Relaxed surfaces of SiNiAl (P3m1)

Miller indices refer to the conventional cell with roughly a = 3.9 Å, c = 9.5 Å. A slab's termination, or an adsorbate's site, needn't be the most stable one. Unless it was free, the lattice is the bulk crystal's, which may come from another functional.

A (0001) slab (3 Al, 3 Ni and 3 Si atoms), relaxed in RPBE with the first 5 atoms held:
9
Lattice="3.941 0 0 -1.9705 3.413 0 0 0 21.9516" pbc="T T F"
Si 0 2.275 5.858
Ni 1.971 1.138 6.43
Al 0 0 7.253
Si 1.971 1.138 8.902
Ni 0 0 9.655
Al 0 2.275 10.519
Al 0 0 12.17
Ni 0 2.275 13.066
Si 1.971 1.138 13.544

A (0001) slab with CO added as an adsorbate (9 Al, 1 C, 9 Ni, 1 O and 9 Si atoms), relaxed in RPBE with the first 15 atoms held:
29
Lattice="0 6.826 0 -5.9115 3.413 0 0 0 21.9516" pbc="T T F"
Si -3.941 2.275 5.858
Si 0 2.275 5.858
Si -1.971 5.688 5.858
Ni -1.971 1.138 6.43
Ni -3.941 4.551 6.43
Ni 0 4.551 6.43
Al 0 0 7.253
Al -1.971 3.413 7.253
Al -3.941 6.826 7.253
Si -1.971 1.138 8.902
Si -3.941 4.551 8.902
Si 0 4.551 8.902
Ni 0 0 9.655
Ni -1.971 3.413 9.655
Ni -3.941 6.826 9.655
Al -3.941 2.275 10.353
Al 0 2.275 10.479
Al -1.97 5.689 10.479
Al -5.827 3.365 12.139
Al -2.055 3.365 12.139
Al -3.941 6.923 12.139
Ni 0 2.276 13.023
Ni -1.971 5.689 13.023
Si -1.898 1.096 13.508
Si -0.073 4.509 13.508
Si -3.941 4.634 13.509
Ni -3.941 2.276 13.58
C -3.939 9.097 15.362
O -3.937 9.092 16.519

A (0001) slab with CO added as an adsorbate (9 Al, 1 C, 9 Ni, 1 O and 9 Si atoms), relaxed in RPBE with the first 15 atoms held:
29
Lattice="0 6.826 0 -5.9115 3.413 0 0 0 21.9516" pbc="T T F"
Si -3.941 2.275 5.858
Si 0 2.275 5.858
Si -1.971 5.688 5.858
Ni -1.971 1.138 6.43
Ni -3.941 4.551 6.43
Ni 0 4.551 6.43
Al 0 0 7.253
Al -1.971 3.413 7.253
Al -3.941 6.826 7.253
Si -1.971 1.138 8.902
Si -3.941 4.551 8.902
Si 0 4.551 8.902
Ni 0 0 9.655
Ni -1.971 3.413 9.655
Ni -3.941 6.826 9.655
Al -3.938 2.277 10.414
Al -5.911 5.686 10.471
Al -1.972 5.692 10.471
Al -2.011 3.392 12.126
Al -3.951 6.892 12.133
Al -5.861 10.203 12.133
Ni -5.897 5.69 13.035
Ni -1.964 5.706 13.033
Ni -3.909 2.297 13.319
Si -1.911 1.125 13.507
Si -3.925 4.614 13.507
Si -0.057 4.521 13.587
C -4.764 8.633 14.995
O -4.596 8.733 16.158

A (0001) slab (9 Al, 9 Ni and 9 Si atoms), relaxed in RPBE with the first 15 atoms held:
27
Lattice="0 6.826 0 -5.9115 3.413 0 0 0 21.9516" pbc="T T F"
Si -3.941 2.275 5.858
Si 0 2.275 5.858
Si -1.971 5.688 5.858
Ni -1.971 1.138 6.43
Ni -3.941 4.551 6.43
Ni 0 4.551 6.43
Al 0 0 7.253
Al -1.971 3.413 7.253
Al -3.941 6.826 7.253
Si -1.971 1.138 8.902
Si -3.941 4.551 8.902
Si 0 4.551 8.902
Ni 0 0 9.655
Ni -1.971 3.413 9.655
Ni -3.941 6.826 9.655
Al -3.941 2.275 10.46
Al 0 2.275 10.46
Al -1.97 5.689 10.46
Al 0 0 12.136
Al -1.971 3.413 12.136
Al -3.941 6.826 12.135
Ni -3.941 2.276 13.052
Ni 0 2.276 13.051
Ni -1.971 5.689 13.051
Si -1.97 1.138 13.531
Si -3.941 4.551 13.531
Si 0 4.551 13.531
